Relaxed structures: P-3m1 Ta2C(01-11) on P63/mmc TaS2(0001)

4 cells of Ta2C(01-11) on 7 of TaS2(0001), with [1-213] along [1-100]; the film is strained by −0.3% and −3.8% in the plane and +1.3% along its normal. The learned potential PET-MAD placed the film on the substrate, for up to three pairs of terminations. DFT then relaxed up to 6 Å on each side of the interface, with the rest of the substrate held and the rest of the film rigid, and the same atoms of each slab alone.

The interface (20 C, 28 S and 54 Ta atoms), relaxed in r2SCAN+rVV10:
102
Lattice="0 5.7538 0 -11.6268 -2.8769 0 0 0 34.56" pbc="T T F"
S -8.31 -0.953 6.708
S -4.988 -0.953 6.708
S -9.971 1.924 6.708
S -6.649 1.924 6.708
S -3.327 1.924 6.708
S -0.005 1.924 6.708
S -1.666 4.801 6.708
Ta -9.969 0.008 8.267
Ta -6.647 0.008 8.267
Ta -3.325 0.008 8.267
Ta -0.003 0.008 8.267
Ta -8.308 2.885 8.267
Ta -4.986 2.885 8.267
Ta -1.664 2.885 8.267
S -8.306 -0.948 9.813
S -4.984 -0.948 9.813
S -9.967 1.929 9.813
S -6.645 1.929 9.813
S -3.323 1.929 9.813
S -0.001 1.929 9.813
S -1.662 4.806 9.813
S -9.931 -1.886 12.74
S -1.683 0.945 12.708
S -3.345 3.866 12.727
S -8.274 0.949 12.822
S -11.585 0.958 12.754
S -5.02 0.967 12.799
S -6.63 3.888 12.765
Ta -11.618 -2.83 14.235
Ta -1.668 2.845 14.219
Ta -9.952 -0.022 14.331
Ta -3.335 0.042 14.277
Ta -8.294 2.912 14.283
Ta -5.007 2.886 14.282
Ta -6.616 0.014 14.373
S -3.305 3.877 15.726
S -0.041 3.905 15.785
S -9.993 -1.993 15.857
S -8.263 1.022 15.936
S -1.638 0.976 15.862
S -6.649 3.776 15.865
S -4.904 0.944 16.126
Ta -6.555 -0.195 17.821
Ta -3.598 -0.89 17.973
Ta -9.459 0.549 18.015
Ta -0.684 4.174 18.163
C -8.346 -1.229 18.288
C -11.266 -0.524 18.331
C -2.522 3.084 18.306
C -5.403 3.823 18.303
Ta -10.16 -2.308 18.477
Ta -1.46 1.283 18.452
Ta -4.373 2.007 18.504
Ta -7.248 2.745 18.501
Ta -8.268 -0.994 20.46
Ta -11.189 -0.293 20.5
Ta -2.474 3.304 20.496
Ta -5.369 4.056 20.467
C -4.315 2.184 20.643
C -7.211 2.909 20.637
C -10.115 -2.128 20.657
C -1.405 1.459 20.653
Ta -3.24 0.324 20.823
Ta -6.158 1.05 20.821
Ta -9.064 1.773 20.824
Ta -0.332 5.375 20.845
Ta -10.066 -1.911 22.829
Ta -1.345 1.685 22.829
Ta -4.252 2.404 22.829
Ta -7.159 3.124 22.829
C -3.186 0.56 23.029
C -6.093 1.279 23.029
C -9 1.998 23.029
C -0.28 5.594 23.029
Ta -5.027 -0.566 23.232
Ta -7.934 0.153 23.232
Ta -10.84 0.872 23.232
Ta -2.12 4.468 23.232
Ta -0.225 0.089 25.241
Ta -3.132 0.808 25.241
Ta -6.039 1.527 25.241
Ta -8.946 2.247 25.241
C -4.965 -0.321 25.429
C -7.871 0.398 25.429
C -10.778 1.118 25.429
C -2.058 4.714 25.429
Ta -6.797 -1.445 25.556
Ta -9.704 -0.725 25.556
Ta -0.984 2.871 25.556
Ta -3.891 3.59 25.556
Ta -4.926 -0.184 27.566
Ta -7.833 0.535 27.566
Ta -10.739 1.254 27.566
Ta -2.019 4.85 27.566
Ta -11.464 -1.612 27.842
Ta -2.744 1.984 27.842
Ta -5.651 2.703 27.842
Ta -8.558 3.422 27.842
C -6.744 -1.27 27.875
C -9.651 -0.551 27.875
C -0.931 3.045 27.875
C -3.838 3.764 27.875

The strained slab of P-3m1 Ta2C(01-11) alone (20 C and 40 Ta atoms), relaxed in r2SCAN+rVV10:
60
Lattice="0 5.7538 0 -11.6268 -2.8769 0 0 0 23.04" pbc="T T F"
C -8.325 -1.222 6.628
C -11.231 -0.502 6.628
C -2.511 3.094 6.628
C -5.418 3.813 6.628
Ta -3.594 -0.846 6.683
Ta -6.501 -0.127 6.683
Ta -9.407 0.592 6.683
Ta -0.687 4.188 6.683
Ta -10.144 -2.298 6.978
Ta -1.424 1.299 6.978
Ta -4.331 2.018 6.978
Ta -7.237 2.737 6.978
Ta -8.258 -1.009 8.966
Ta -11.165 -0.29 8.966
Ta -2.445 3.306 8.966
Ta -5.352 4.025 8.966
C -10.101 -2.132 9.138
C -1.381 1.464 9.138
C -4.288 2.183 9.138
C -7.195 2.903 9.138
Ta -3.222 0.336 9.327
Ta -6.129 1.055 9.327
Ta -9.036 1.775 9.327
Ta -0.316 5.371 9.327
Ta -10.043 -1.901 11.32
Ta -1.323 1.695 11.32
Ta -4.229 2.414 11.32
Ta -7.136 3.133 11.32
C -3.164 0.569 11.521
C -6.071 1.288 11.521
C -8.977 2.007 11.521
C -0.257 5.604 11.521
Ta -5.004 -0.556 11.724
Ta -7.911 0.163 11.724
Ta -10.818 0.882 11.724
Ta -2.098 4.478 11.724
Ta -0.203 0.098 13.733
Ta -3.11 0.818 13.733
Ta -6.016 1.537 13.733
Ta -8.923 2.256 13.733
C -4.942 -0.311 13.92
C -7.849 0.408 13.92
C -10.756 1.127 13.92
C -2.035 4.723 13.92
Ta -6.775 -1.435 14.048
Ta -9.681 -0.716 14.048
Ta -0.961 2.88 14.048
Ta -3.868 3.6 14.048
Ta -4.904 -0.175 16.057
Ta -7.81 0.544 16.057
Ta -10.717 1.264 16.057
Ta -1.997 4.86 16.057
Ta -11.442 -1.603 16.334
Ta -2.722 1.993 16.334
Ta -5.629 2.712 16.334
Ta -8.535 3.432 16.334
C -6.722 -1.261 16.366
C -9.628 -0.541 16.366
C -0.908 3.055 16.366
C -3.815 3.774 16.366
